CaBiS2Br (C2/m)

This crystal was modelled from CaSbS2Br (C2/m; itself a constructed crystal) by replacing Sb by Bi.

VASP relaxed the cell in r2SCAN+D3(BJ), with PBE PAW potentials (S, Ca_sv, Br, Bi_d), a 450 eV cutoff, Gaussian smearing of 0.02 eV. That geometry also served for the hybrid HSE06+D3(BJ) (VASP).

Computing times, on virtual CPUs of a shared Intel Xeon server
Method | k-points | One run
r2SCAN+D3(BJ) (VASP) | 7×7×3 | not given
r2SCAN+rVV10 (VASP) | 7×7×3 | not given
TASK (GPAW) | 7×7×3 | 5.8 min on 8 CPUs
DD-RSH-CAM (VASP) | 4×4×2 | not given
HSE06+D3(BJ) (VASP) | 4×4×2 | not given
One run is the wall time to compute the 10-atom cell from scratch, at fixed geometry with those k-points, plus any analysis of its bands, orbitals and charges, which differs between methods. One run of DD-RSH-CAM (VASP) leaves out the run for its permittivity.

Spin-orbit coupling is left out of the properties listed below, though the crystal holds Bi. The formation energy's elemental references include the Br2 molecule and the S8 molecule. For the thermal conductivity, force constants were fitted to randomly displaced supercells, with k-meshes of their own, for the phonons' Boltzmann equation with three-phonon, four-phonon and isotope scattering. The crystal is perfect, ordered and at its 0 K volume, and conduction and scattering by electrons are left out. With r2SCAN or PBEsol, half of about 90 measured crystals came within a fifth and nine in ten within a factor of 2, not counting the softest and most anharmonic, for which no value is given. Heat that tunnels between modes is added, by Wigner's formula. Where no program gave Born charges under r2SCAN, PBEsol's were used, which in eleven tests changed a value by up to 4%. A learned potential lacks long-range dipole forces, and is typically 10 to 25% from DFT.

The crystal is monoclinic, C2/m (No. 12), with a = 13.302 Å, b = 4.038 Å, c = 10.027 Å, β = 90.2°. Its sites are S 4i (0.0926, 0, 0.7529), 4i (0.6447, 0, 0.0516); Ca 2a (0, 0, 0), 2c (0, 0, 1/2); Br 4i (0.3619, 0, 0.5855); Bi 4i (0.2806, 0, 0.1878).

Property | r2SCAN+D3(BJ) | HSE06+D3(BJ)
Band gap (eV) | 2.35 | 2.79
Formation energy (eV/atom) | −1.517 | n/a
Volume per atom (Å³) | 26.93 | n/a
Mean lattice thermal conductivity at 300 K (W/(m K)) | 1.84 | n/a

In r2SCAN+D3(BJ) the gap is indirect; the valence edge is mainly S p; the conduction edge is mainly Bi p.

At 0 K, r2SCAN+D3(BJ) finds no imaginary vibration at the zone centre.